Relaxed point defects in MgCd2ZnO4 (Imma)

Each is one defect in a periodic cell, named by the atoms that it adds and removes. Nearby atoms may have rearranged, and its site needn't be the most stable one. Unless it was free, the lattice is the bulk crystal's, which may come from another functional.

One O vacancy (Cd24Mg12O47Zn12, charge +1, atomic moments summing to 0.7 μB), relaxed in r2SCAN:
95
Lattice="6.3267 0 -8.9749 6.3267 0 8.9749 3.1633 -9.5186 4.4874" pbc="T T T"
O 7.792 -4.754 -4.582
Zn 6.316 -3.204 -4.488
Zn 6.253 -0.113 -4.469
O 4.844 -1.609 -4.388
O 7.781 -1.55 -4.38
O 6.361 -6.486 -2.305
Cd 7.911 -4.749 -2.252
O 6.321 -3.025 -2.323
O 6.343 -0.124 -2.335
Mg 7.95 -7.931 -2.221
O 9.484 -3.037 -2.168
Mg 4.725 -1.603 -2.241
Mg 7.911 -1.585 -2.235
O 3.168 -0.139 -2.195
O 9.497 -0.14 -2.152
O 9.564 -9.349 -2.106
O 9.563 -6.512 -2.109
O 8.149 -7.934 -0.079
O 1.704 -1.576 -0.101
O 4.617 -1.566 -0.107
O 8.03 -1.581 -0.096
O 10.955 -1.593 -0.094
Cd 12.616 -9.453 0.023
Cd 12.616 -6.409 0.02
Cd 6.321 -6.348 -0.005
Zn 9.415 -6.238 0.012
Zn 3.15 -3.181 -0.007
Cd 6.308 -3.158 -0.001
Zn 9.483 -3.149 -0.002
Zn 3.173 -0.009 -0.039
O 4.61 -4.754 0.093
O 10.947 -4.799 0.104
O 8.005 -4.739 0.098
O 9.505 -6.22 2.148
Cd 4.735 -7.93 2.218
Cd 7.91 -7.93 2.244
Cd 11.091 -7.931 2.193
O 3.164 -6.2 2.168
Mg 4.737 -4.751 2.235
Mg 7.887 -4.739 2.246
O 3.156 -3.307 2.165
O 9.485 -3.318 2.164
Cd 1.59 -1.59 2.245
Cd 4.736 -1.572 2.243
Cd 7.907 -1.582 2.243
Cd 11.075 -1.594 2.237
O 6.331 -6.201 2.291
O 12.66 -6.203 2.331
Mg 11.074 -4.76 2.25
O 6.313 -3.301 2.32
O 12.647 -3.306 2.319
Zn 6.337 -6.327 4.445
O 4.866 -4.762 4.387
O 7.785 -4.775 4.381
O 11.189 -4.767 4.39
Cd 9.494 -9.509 4.481
Zn 12.66 -9.513 4.5
O 4.871 -7.927 4.536
Cd 9.494 -6.354 4.481
Zn 12.655 -6.356 4.492
Cd 3.162 -6.327 4.484
Cd 3.161 -3.157 4.484
Zn 6.316 -3.157 4.483
Cd 9.472 -3.185 4.486
Zn 6.322 -0.002 4.481
O 7.77 -7.928 4.589
O 11.211 -7.934 4.57
O 14.149 -7.931 4.615
O 4.829 -1.561 4.584
O 7.774 -1.587 4.581
Mg 4.788 -7.93 6.552
O 6.31 -9.354 6.694
O 12.689 -9.377 6.674
Mg 7.918 -7.929 6.737
Mg 11.082 -7.931 6.726
O 6.311 -6.506 6.692
Cd 4.754 -4.752 6.73
Cd 7.9 -4.77 6.73
Cd 11.069 -4.76 6.73
O 6.32 -3.034 6.653
Mg 4.747 -1.585 6.722
Mg 7.901 -1.589 6.723
O 6.327 -0.141 6.656
O 9.495 -9.377 6.793
O 9.496 -6.484 6.795
O 9.476 -3.039 6.806
O 8.057 -7.931 8.876
O 10.972 -7.932 8.859
Cd 12.648 -9.515 8.972
Zn 9.487 -6.343 8.97
Cd 6.325 -3.186 8.971
Cd 6.325 -0.014 8.972
O 7.991 -4.782 9.071
Cd 7.919 -7.93 11.227
Mg 7.91 -4.758 11.209

One interstitial O atom (Cd24Mg12O49Zn12, charge -2), loosely relaxed in r2SCAN:
97
Lattice="6.3267 0 -8.9749 6.3267 0 8.9749 3.1633 -9.5186 4.4874" pbc="T T T"
Cd 7.894 -1.602 -6.729
O 7.901 -4.762 -4.619
Zn 6.336 -3.173 -4.459
Cd 9.483 -3.154 -4.494
O 4.854 -1.6 -4.363
O 7.762 -1.63 -4.393
Cd 7.883 -4.761 -2.289
O 6.305 -0.176 -2.332
O 9.491 -9.391 -2.224
Mg 7.885 -7.951 -2.247
O 6.362 -6.526 -2.246
O 9.493 -6.503 -2.17
Cd 4.759 -4.76 -2.161
O 6.362 -2.997 -2.247
O 9.492 -3.019 -2.169
Mg 4.764 -1.593 -2.224
Mg 7.884 -1.571 -2.248
O 9.492 -0.133 -2.224
O 3.168 -0.126 -2.14
O 10.998 -8.084 -0.188
O 7.982 -8.047 -0.176
Zn 9.502 -6.408 -0.156
Zn 9.503 -3.116 -0.154
O 7.981 -1.474 -0.177
O 10.996 -1.44 -0.186
O 1.706 -1.57 -0.086
O 4.632 -1.585 -0.087
Zn 9.485 -9.509 0.029
Cd 6.359 -6.374 0.014
Cd 12.604 -6.383 0.034
O 7.986 -4.761 0.047
O 10.986 -4.761 0.022
Zn 3.169 -3.162 0.02
Cd 6.359 -3.147 0.013
Cd 12.605 -3.141 0.034
Zn 3.179 -0.019 0.01
Zn 9.484 -0.014 0.03
O 4.635 -4.761 0.124
O 9.538 -6.563 1.748
O 9.528 -2.959 1.75
O 3.167 -6.223 2.138
Mg 7.909 -4.756 2.132
O 3.165 -3.3 2.137
Cd 11.094 -7.979 2.246
Cd 4.773 -7.914 2.244
Cd 7.915 -7.945 2.235
Cd 14.221 -7.92 2.245
Mg 10.971 -4.765 2.183
Cd 4.771 -1.608 2.243
Cd 7.912 -1.574 2.236
Cd 11.091 -1.547 2.246
O 6.344 -6.19 2.328
O 12.642 -6.192 2.311
Mg 4.741 -4.761 2.259
Mg 14.217 -4.762 2.255
O 6.341 -3.33 2.327
O 12.641 -3.331 2.311
O 9.394 -4.762 3.301
O 4.715 -4.761 4.354
Cd 3.182 -9.483 4.46
Cd 9.479 -9.491 4.481
Cd 3.157 -6.369 4.481
Zn 6.311 -6.362 4.543
Zn 12.663 -6.349 4.517
Zn 6.309 -3.158 4.544
Cd 3.183 -0.04 4.46
Cd 9.48 -0.031 4.482
O 4.894 -7.917 4.597
O 7.791 -7.944 4.622
O 11.181 -7.922 4.612
O 14.089 -7.893 4.582
Cd 9.486 -6.354 4.58
Cd 9.485 -3.169 4.579
O 4.893 -1.606 4.597
O 7.791 -1.577 4.623
O 11.528 -4.761 4.691
O 7.367 -4.759 4.817
O 6.35 -9.439 6.632
O 12.631 -9.346 6.644
O 6.351 -0.083 6.633
Mg 4.76 -7.973 6.735
Cd 4.815 -4.761 6.671
Mg 4.759 -1.549 6.736
O 9.494 -9.395 6.835
Mg 7.898 -7.941 6.763
Mg 11.091 -7.928 6.751
O 6.287 -6.584 6.76
O 6.286 -2.937 6.76
Mg 7.898 -1.581 6.763
O 9.494 -6.524 6.86
Cd 7.898 -4.761 6.868
O 9.493 -2.997 6.859
O 8.033 -7.953 8.889
O 10.959 -7.938 8.888
Zn 9.506 -9.504 8.987
Zn 9.495 -6.36 8.995
O 8.027 -4.761 9.108

One interstitial O atom (Cd24Mg12O49Zn12, charge -1, atomic moments summing to 0.9 μB), relaxed in r2SCAN:
97
Lattice="6.3267 0 -8.9749 6.3267 0 8.9749 3.1633 -9.5186 4.4874" pbc="T T T"
O 7.775 -4.761 -4.612
Cd 9.447 -6.393 -4.498
Zn 6.354 -3.201 -4.494
Cd 9.448 -3.129 -4.499
O 4.911 -1.561 -4.385
O 7.785 -1.597 -4.388
O 6.347 -6.487 -2.323
Cd 4.769 -4.761 -2.267
Cd 7.966 -4.761 -2.278
O 6.346 -3.035 -2.323
O 6.337 -0.144 -2.302
O 9.499 -9.385 -2.194
Mg 11.079 -7.958 -2.221
Mg 7.919 -7.932 -2.242
O 9.507 -6.501 -2.159
O 9.506 -3.021 -2.159
Mg 4.776 -1.575 -2.23
Mg 7.918 -1.59 -2.242
Mg 11.08 -1.565 -2.221
O 3.194 -0.127 -2.178
O 9.498 -0.137 -2.193
O 8.026 -7.952 -0.12
O 10.948 -8.022 -0.109
Zn 9.55 -6.355 -0.069
Zn 9.55 -3.166 -0.071
O 1.737 -1.555 -0.101
O 4.653 -1.592 -0.114
O 8.026 -1.568 -0.12
O 10.95 -1.501 -0.111
Cd 6.342 -9.505 0.004
Zn 9.504 -9.515 0.007
Cd 12.655 -6.36 0.011
Cd 6.344 -6.344 -0.018
O 8.018 -4.761 0.038
O 10.988 -4.761 0.009
Zn 3.182 -3.165 0.005
Cd 6.344 -3.177 -0.017
Cd 12.654 -3.163 0.011
Zn 3.186 -0.034 -0.002
Cd 6.342 -0.015 0.006
Zn 9.503 -0.007 0.007
O 4.65 -4.76 0.087
O 9.579 -6.274 1.996
O 9.581 -3.246 1.992
O 3.165 -6.232 2.112
Mg 7.97 -4.761 2.078
O 3.164 -3.29 2.111
Cd 11.1 -7.952 2.219
Cd 4.77 -7.918 2.23
Cd 7.953 -7.908 2.23
Mg 1.607 -4.761 2.232
Mg 11.071 -4.76 2.214
Cd 1.591 -1.589 2.231
Cd 4.77 -1.605 2.232
Cd 7.953 -1.616 2.23
Cd 11.101 -1.569 2.218
O 6.35 -6.208 2.314
O 12.676 -6.209 2.287
Mg 4.738 -4.76 2.256
O 6.35 -3.314 2.314
O 12.677 -3.312 2.286
O 8.507 -4.757 3.911
O 4.534 -4.761 4.292
O 11.292 -4.761 4.377
Cd 3.184 -9.517 4.47
Zn 6.306 -6.496 4.472
Cd 9.594 -6.445 4.497
Zn 12.679 -6.322 4.482
Cd 9.599 -3.074 4.497
Zn 6.31 -3.033 4.477
Cd 3.184 -0.006 4.47
O 4.895 -7.95 4.594
O 7.802 -7.96 4.593
O 11.235 -7.959 4.59
O 14.111 -7.925 4.587
O 4.897 -1.575 4.594
O 7.802 -1.563 4.593
O 6.866 -4.766 5.03
Cd 4.885 -4.762 6.595
O 6.358 -9.442 6.651
O 12.663 -9.378 6.672
Mg 7.912 -7.943 6.749
Mg 11.102 -7.946 6.744
Mg 7.912 -1.578 6.749
O 6.358 -0.08 6.651
O 9.52 -9.395 6.798
O 6.3 -6.642 6.801
O 9.523 -6.505 6.819
Cd 7.977 -4.761 6.829
O 9.524 -3.016 6.819
O 6.301 -2.882 6.799
O 8.065 -7.968 8.874
O 10.98 -7.929 8.861
Zn 9.514 -9.492 8.972
Zn 9.508 -6.357 8.979
O 8.056 -4.761 9.083
Cd 7.917 -7.934 11.206

One interstitial Mg atom (Cd24Mg13O48Zn12, charge +2), loosely relaxed in r2SCAN:
97
Lattice="6.3267 0 -8.9749 6.3267 0 8.9749 3.1633 -9.5186 4.4874" pbc="T T T"
Cd 7.859 -1.581 -6.751
O 7.742 -4.76 -4.619
Cd 9.383 -6.389 -4.507
Zn 6.327 -3.179 -4.489
Cd 9.386 -3.13 -4.507
Zn 6.327 -0.007 -4.486
O 4.889 -1.561 -4.365
O 7.758 -1.569 -4.4
O 6.336 -6.478 -2.3
Cd 4.76 -4.76 -2.251
Cd 7.903 -4.76 -2.257
O 6.336 -3.043 -2.302
O 6.343 -0.146 -2.314
O 9.454 -9.385 -2.158
Mg 10.972 -7.967 -2.239
Mg 7.893 -7.924 -2.249
O 9.469 -6.486 -2.169
O 9.47 -3.035 -2.171
Mg 4.791 -1.601 -2.237
Mg 7.894 -1.597 -2.25
Mg 10.977 -1.554 -2.242
O 9.454 -0.137 -2.159
O 3.19 -0.097 -2.082
O 10.956 -7.924 -0.153
O 10.954 -1.598 -0.153
O 8.038 -7.892 -0.076
Zn 9.524 -6.359 -0.052
Zn 9.524 -3.16 -0.051
O 4.663 -1.655 -0.076
O 1.657 -1.627 -0.15
O 8.037 -1.63 -0.076
Cd 12.586 -9.465 -0.033
Cd 6.399 -9.45 0.016
Cd 6.345 -6.322 0.034
O 10.958 -4.76 0.026
Zn 3.131 -3.211 -0.043
Cd 6.345 -3.198 0.032
Zn 3.17 -0.245 -0.002
Cd 6.402 -0.072 0.016
Cd 12.584 -0.057 -0.03
O 4.662 -4.758 0.137
O 8.005 -4.758 0.137
O 3.088 -6.239 2.09
O 9.563 -6.235 2.101
Mg 4.437 -4.76 2.139
Mg 8.215 -4.76 2.141
O 3.088 -3.279 2.092
O 9.563 -3.285 2.104
Cd 4.709 -7.934 2.241
Cd 11.086 -7.942 2.234
Cd 14.187 -7.94 2.222
Mg 11.133 -4.76 2.226
Mg 14.155 -4.761 2.219
Cd 4.711 -1.586 2.241
Cd 11.086 -1.578 2.234
Cd 7.976 -7.942 2.251
O 12.642 -6.214 2.267
O 12.642 -3.308 2.268
Cd 7.975 -1.578 2.25
O 6.34 -6.232 2.574
O 6.339 -3.296 2.589
Mg 6.33 -4.775 3.873
O 4.543 -4.761 4.309
O 8.113 -4.759 4.331
O 11.237 -4.759 4.371
Zn 12.653 -9.513 4.488
Cd 9.594 -6.391 4.485
Zn 12.653 -6.343 4.485
Cd 9.59 -3.124 4.485
O 4.686 -8.035 4.591
O 7.973 -8.047 4.628
O 11.217 -7.959 4.609
O 14.084 -7.952 4.576
Zn 6.333 -7.111 4.618
Zn 6.329 -2.441 4.606
O 4.694 -1.48 4.59
O 7.955 -1.464 4.629
O 6.321 -6.473 6.502
O 6.32 -3.047 6.502
O 6.309 -9.37 6.561
O 6.309 -0.148 6.573
O 12.67 -9.375 6.662
Mg 7.982 -7.966 6.748
Mg 11.118 -7.921 6.738
Cd 4.705 -4.761 6.654
Cd 7.94 -4.761 6.662
Mg 7.972 -1.556 6.746
O 9.515 -6.495 6.83
O 9.512 -3.024 6.828
O 9.518 -9.425 6.888
O 7.985 -7.897 8.825
O 10.989 -7.866 8.899
Cd 6.308 -6.33 8.914
Zn 9.459 -6.314 8.932
Cd 6.307 -3.193 8.914
Zn 9.499 -9.286 8.976
O 8 -4.761 9.001

One interstitial Cd atom (Cd25Mg12O48Zn12, charge +2), loosely relaxed in r2SCAN:
97
Lattice="6.3267 0 -8.9749 6.3267 0 8.9749 3.1633 -9.5186 4.4874" pbc="T T T"
O 7.792 -4.676 -4.698
Zn 6.293 -3.093 -4.548
Zn 6.344 -0.018 -4.462
O 7.775 -1.561 -4.404
O 4.859 -1.522 -4.363
Cd 7.629 -4.738 -2.509
O 6.279 -6.475 -2.297
O 6.3 -2.966 -2.345
Mg 7.888 -1.56 -2.275
O 6.338 -0.069 -2.322
O 9.502 -0.143 -2.272
O 9.502 -9.249 -2.184
Mg 7.902 -7.846 -2.211
O 9.496 -3.069 -2.171
Mg 4.732 -1.527 -2.236
O 3.148 -0.073 -2.15
O 9.486 -6.251 -2.04
Zn 9.472 -4.547 -0.847
O 8.004 -7.943 -0.101
O 10.993 -7.948 -0.121
O 1.708 -1.504 -0.103
O 4.621 -1.516 -0.119
O 7.938 -1.544 -0.136
O 11.067 -1.533 -0.128
Cd 6.297 -9.465 0.047
Cd 6.289 -6.319 0.001
Zn 3.164 -3.1 -0.004
Cd 6.281 -3.117 -0.022
O 4.613 -4.699 0.081
O 7.885 -4.717 0.149
O 11.077 -4.71 0.141
Zn 9.499 -6.702 0.17
Zn 9.508 -2.561 0.367
O 9.488 -6.158 2.119
O 3.166 -6.148 2.136
O 3.165 -3.245 2.137
Cd 4.735 -7.863 2.244
Cd 11.094 -7.909 2.25
Mg 1.598 -4.696 2.201
Mg 4.738 -4.695 2.196
Mg 7.88 -4.698 2.229
Mg 11.084 -4.699 2.232
O 9.49 -3.238 2.185
Cd 1.594 -1.524 2.219
Cd 4.736 -1.532 2.216
Cd 7.875 -7.903 2.275
O 6.331 -6.158 2.303
O 12.643 -6.178 2.306
O 6.339 -3.232 2.303
O 12.635 -3.227 2.305
Cd 7.828 -1.477 2.327
Cd 11.159 -1.459 2.331
O 4.866 -4.689 4.285
Zn 6.354 -6.32 4.412
Zn 12.607 -6.261 4.405
O 7.778 -4.691 4.372
O 11.192 -4.684 4.374
Cd 3.167 -3.108 4.448
Zn 6.355 -3.082 4.424
Zn 6.326 -9.464 4.488
Cd 3.209 -9.409 4.488
Cd 9.451 -9.438 4.483
Cd 12.671 -9.333 4.469
Cd 3.198 -6.232 4.464
Cd 9.449 -6.247 4.472
Cd 9.487 -3.097 4.499
O 7.775 -7.862 4.582
O 4.866 -7.816 4.609
O 11.095 -7.756 4.597
O 14.197 -7.706 4.637
O 4.889 -1.561 4.577
O 7.783 -1.523 4.615
Cd 5.018 -4.72 6.482
O 6.332 -9.33 6.634
O 6.36 -2.961 6.636
O 12.653 -9.35 6.739
Mg 4.793 -7.889 6.724
Mg 7.915 -7.875 6.723
O 6.359 -6.463 6.657
Cd 7.956 -4.695 6.74
Cd 11.01 -4.701 6.732
Mg 4.786 -1.544 6.699
Mg 7.911 -1.516 6.744
O 6.316 -0.07 6.67
O 9.475 -9.304 6.787
Mg 11.021 -7.847 6.757
O 9.47 -6.422 6.812
O 9.486 -2.956 6.803
Cd 6.358 -9.501 8.931
O 8.031 -7.895 8.863
O 10.926 -7.886 8.877
Zn 9.479 -9.445 8.99
Cd 6.356 -6.318 8.963
Zn 9.487 -6.292 8.972
Cd 6.379 -3.113 8.961
O 8.032 -4.706 9.068
Cd 7.935 -7.86 11.19

One interstitial Zn atom (Cd24Mg12O48Zn13, charge +2), loosely relaxed in r2SCAN:
97
Lattice="6.3267 0 -8.9749 6.3267 0 8.9749 3.1633 -9.5186 4.4874" pbc="T T T"
Cd 7.874 -1.581 -6.747
O 7.761 -4.761 -4.615
Cd 9.394 -6.402 -4.511
Zn 6.325 -3.17 -4.49
Cd 9.397 -3.123 -4.511
Zn 6.323 -0.002 -4.482
O 4.883 -1.551 -4.372
O 7.763 -1.564 -4.396
Mg 7.893 -7.931 -2.25
O 6.333 -6.482 -2.319
Cd 7.906 -4.76 -2.273
O 6.332 -3.038 -2.318
Mg 7.893 -1.59 -2.25
O 6.334 -0.14 -2.309
O 9.463 -9.385 -2.165
Mg 10.986 -7.975 -2.215
O 9.484 -6.491 -2.185
O 9.484 -3.03 -2.185
Mg 4.779 -1.59 -2.244
Mg 10.989 -1.548 -2.218
O 9.463 -0.138 -2.166
O 3.184 -0.1 -2.116
O 8.038 -7.893 -0.09
O 10.949 -7.928 -0.131
Zn 9.524 -6.362 -0.052
Zn 9.524 -3.157 -0.053
O 1.674 -1.614 -0.129
O 4.648 -1.639 -0.09
O 8.038 -1.625 -0.089
O 10.95 -1.597 -0.132
Cd 6.382 -9.455 0.011
Cd 12.601 -9.474 -0.021
Cd 6.338 -6.324 0.002
Zn 3.133 -3.188 -0.049
Cd 6.337 -3.195 0.003
Zn 3.169 -0.182 -0.004
Cd 6.38 -0.065 0.01
Zn 9.486 0 0.003
Cd 12.602 -0.05 -0.021
O 4.629 -4.76 0.079
O 8.031 -4.758 0.081
O 10.958 -4.761 0.055
O 3.106 -6.236 2.107
O 9.545 -6.229 2.123
Mg 4.476 -4.764 2.083
Mg 8.184 -4.757 2.084
O 3.108 -3.289 2.11
O 9.548 -3.29 2.123
Cd 4.723 -7.932 2.236
Cd 7.954 -7.936 2.243
Cd 11.081 -7.945 2.236
Cd 14.2 -7.943 2.228
Mg 11.124 -4.761 2.235
Mg 14.174 -4.763 2.228
Cd 4.722 -1.59 2.236
Cd 7.957 -1.582 2.243
Cd 11.082 -1.577 2.237
O 12.645 -6.216 2.296
O 12.648 -3.308 2.296
O 6.333 -6.197 2.424
O 6.337 -3.32 2.434
Zn 6.332 -4.765 3.823
O 4.573 -4.765 4.329
O 8.087 -4.759 4.344
O 11.218 -4.76 4.373
Cd 9.583 -6.405 4.477
Zn 12.652 -6.351 4.485
Cd 9.585 -3.112 4.477
O 4.749 -8.027 4.592
O 7.902 -8.038 4.615
O 11.21 -7.967 4.603
O 14.09 -7.961 4.579
O 4.748 -1.498 4.592
O 7.902 -1.479 4.616
Zn 6.327 -6.975 4.7
Zn 6.331 -2.55 4.693
O 6.317 -9.374 6.602
O 6.324 -6.485 6.602
O 6.324 -3.037 6.598
O 6.319 -0.147 6.603
O 12.662 -9.38 6.665
Mg 11.107 -7.929 6.732
Cd 4.718 -4.761 6.689
Cd 7.933 -4.76 6.694
Cd 11.078 -4.76 6.707
Mg 7.974 -7.978 6.767
O 9.496 -6.501 6.803
O 9.496 -3.019 6.803
Mg 7.973 -1.543 6.766
O 9.511 -9.42 6.858
O 8.001 -7.912 8.846
O 10.976 -7.882 8.885
Zn 9.459 -6.338 8.925
Zn 9.501 -9.341 8.973
Cd 6.314 -6.337 8.953
O 8.009 -4.762 9.028
Cd 6.315 -3.188 8.952

O in place of one Mg atom (Cd24Mg11O49Zn12, charge -2), loosely relaxed in r2SCAN:
96
Lattice="6.3267 0 -8.9749 6.3267 0 8.9749 3.1633 -9.5186 4.4874" pbc="T T T"
Mg 7.908 -4.77 -6.702
O 7.798 -4.775 -4.597
Zn 6.321 -3.172 -4.526
Cd 9.472 -3.169 -4.505
Cd 9.561 -6.421 -4.361
O 4.852 -1.626 -4.366
O 7.789 -1.598 -4.404
O 6.257 -6.508 -2.328
Cd 7.82 -4.709 -2.255
O 6.309 -3.05 -2.334
Mg 7.909 -1.567 -2.277
Mg 11.049 -1.569 -2.253
O 6.304 -0.218 -2.292
Mg 7.916 -7.946 -2.22
Cd 10.953 -4.749 -2.227
O 9.472 -3.001 -2.181
Mg 4.735 -1.601 -2.244
O 3.166 -0.189 -2.207
O 9.493 -0.133 -2.2
O 9.322 -9.506 -2.129
O 9.21 -6.355 -2.111
Cd 12.547 -9.415 -0.114
O 7.95 -7.952 -0.091
Zn 9.512 -6.399 -0.068
O 4.624 -1.666 -0.13
O 1.691 -1.605 -0.107
O 8.046 -1.611 -0.111
O 10.954 -1.568 -0.125
Zn 9.477 -9.51 -0.03
Cd 6.33 -6.343 -0.029
Zn 3.152 -3.166 0.034
Cd 6.316 -3.195 -0.006
Zn 9.479 -3.181 -0.01
Cd 12.632 -3.17 0.012
Cd 6.342 -0.076 -0.003
Zn 9.513 -0.015 0.008
Cd 12.592 -6.382 0.103
O 4.598 -4.788 0.102
O 8 -4.731 0.135
O 10.803 -7.972 0.204
O 10.916 -4.72 0.151
Cd 4.73 -7.961 2.14
O 3.361 -0.019 2.104
Cd 7.929 -7.967 2.199
O 3.134 -6.224 2.186
O 9.461 -6.18 2.209
Mg 4.706 -4.792 2.238
Mg 7.914 -4.766 2.231
O 3.131 -3.343 2.159
O 9.477 -3.297 2.18
Cd 11.033 -1.632 2.229
Cd 1.579 -1.48 2.233
Cd 14.238 -7.955 2.262
O 6.331 -6.184 2.281
Mg 11.047 -4.774 2.261
O 6.312 -3.331 2.314
O 12.662 -3.328 2.317
Cd 4.779 -1.673 2.253
Cd 7.902 -1.607 2.25
Cd 11.033 -7.955 2.359
O 12.655 -6.206 2.352
O 4.927 -7.95 4.331
Zn 6.287 -6.371 4.324
O 7.809 -4.708 4.337
O 4.844 -4.763 4.382
O 11.186 -4.77 4.386
Zn 6.331 -9.478 4.505
O 7.892 -8.039 4.475
Cd 9.454 -6.352 4.503
Zn 12.672 -6.355 4.512
Zn 6.313 -3.207 4.514
Cd 9.487 -3.175 4.492
Zn 6.279 -0.041 4.493
Cd 9.478 -0.036 4.471
Cd 3.224 -9.47 4.566
O 11.205 -7.954 4.601
O 14.12 -7.945 4.604
O 4.843 -1.596 4.601
O 7.757 -1.6 4.604
O 6.805 -6.497 6.235
O 12.613 -9.39 6.658
Mg 7.983 -8.05 6.698
Mg 11.077 -7.949 6.724
Cd 11.053 -4.776 6.725
O 6.295 -3.068 6.666
Mg 7.892 -1.575 6.745
O 6.304 -0.17 6.67
O 9.541 -9.407 6.805
O 9.534 -6.514 6.795
Cd 7.94 -4.699 6.752
O 9.478 -3.046 6.812
O 5.581 -6.713 7.042
O 8.02 -7.946 8.846
O 10.929 -7.949 8.86
Zn 9.462 -6.364 8.958
O 7.993 -4.795 9.072

O in place of one Mg atom (Cd24Mg11O49Zn12, charge -4), loosely relaxed in r2SCAN:
96
Lattice="6.3267 0 -8.9749 6.3267 0 8.9749 3.1633 -9.5186 4.4874" pbc="T T T"
Mg 7.879 -4.745 -6.69
Cd 7.898 -1.551 -6.688
O 7.77 -4.789 -4.56
Cd 9.49 -9.46 -4.464
Cd 9.469 -6.379 -4.499
Zn 6.337 -3.215 -4.46
Cd 9.468 -0.025 -4.465
Cd 9.479 -3.22 -4.438
O 7.786 -1.688 -4.358
O 4.863 -1.63 -4.364
Zn 6.243 -0.072 -4.353
O 6.312 -6.507 -2.291
O 9.27 -6.495 -2.312
O 6.31 -3.074 -2.308
O 6.307 -0.27 -2.284
O 9.412 -9.395 -2.16
Mg 7.811 -7.931 -2.22
Cd 4.738 -4.74 -2.202
Mg 4.68 -1.579 -2.19
Mg 7.892 -1.602 -2.224
Mg 11.042 -1.585 -2.197
O 3.083 -0.228 -2.231
Cd 7.9 -4.783 -2.144
Cd 10.992 -4.838 -2.125
O 9.481 -3.041 -2.119
O 9.455 -0.149 -2.135
Zn 10.657 -7.86 -1.81
O 7.881 -8.088 -0.123
O 4.546 -1.719 -0.106
O 1.663 -1.563 -0.074
O 8.023 -1.562 -0.083
O 10.953 -1.512 -0.086
Cd 6.397 -6.33 0.01
Zn 3.135 -3.213 0.048
Zn 9.473 -3.224 0.04
Cd 6.268 -3.145 0.009
Cd 12.649 -3.117 0.041
Cd 6.331 -0.052 0.039
Zn 3.125 -0.02 -0.045
Zn 9.46 -0.004 0.012
O 10.867 -8.237 0.159
Cd 12.469 -6.339 0.213
O 4.618 -4.775 0.174
O 7.906 -4.612 0.163
O 11.007 -4.561 0.202
Cd 7.973 -7.87 2.103
O 9.499 -3.221 2.142
Cd 4.761 -7.949 2.19
O 3.118 -6.206 2.184
Mg 4.722 -4.735 2.249
Mg 7.938 -4.725 2.224
O 3.107 -3.332 2.22
Cd 11.046 -1.581 2.24
Cd 10.947 -7.908 2.336
Cd 14.186 -7.938 2.262
O 6.311 -6.137 2.318
Mg 11.002 -4.736 2.279
O 6.192 -3.22 2.292
Cd 4.709 -1.567 2.25
Cd 7.849 -1.61 2.286
O 12.633 -6.179 2.387
O 9.484 -6.128 2.381
O 12.659 -3.276 2.38
O 7.796 -8.335 4.203
O 7.803 -4.321 4.162
O 4.857 -7.934 4.418
Zn 6.205 -6.363 4.362
O 4.833 -4.766 4.412
O 11.201 -4.745 4.422
Zn 12.608 -6.345 4.547
Zn 6.289 -3.147 4.517
Cd 9.513 -3.131 4.518
Cd 9.42 -0.053 4.479
O 14.039 -7.957 4.58
O 11.158 -7.902 4.623
Cd 9.371 -6.325 4.594
O 4.811 -1.602 4.644
O 7.68 -1.471 4.603
O 7.552 -6.376 5.634
O 6.364 -9.47 6.65
O 12.586 -9.397 6.644
O 6.28 -3.007 6.689
Mg 7.85 -1.571 6.727
O 6.263 -0.131 6.69
O 9.449 -9.329 6.836
Mg 7.711 -7.885 6.808
Mg 11.041 -7.915 6.778
Cd 7.854 -4.707 6.792
O 9.427 -3.036 6.831
O 9.71 -6.436 7.004
O 5.79 -6.677 7.169
O 8.001 -7.938 8.918
O 10.964 -7.922 8.932
Zn 9.439 -9.47 8.982
Zn 9.485 -6.324 8.993
O 7.998 -4.739 9.125
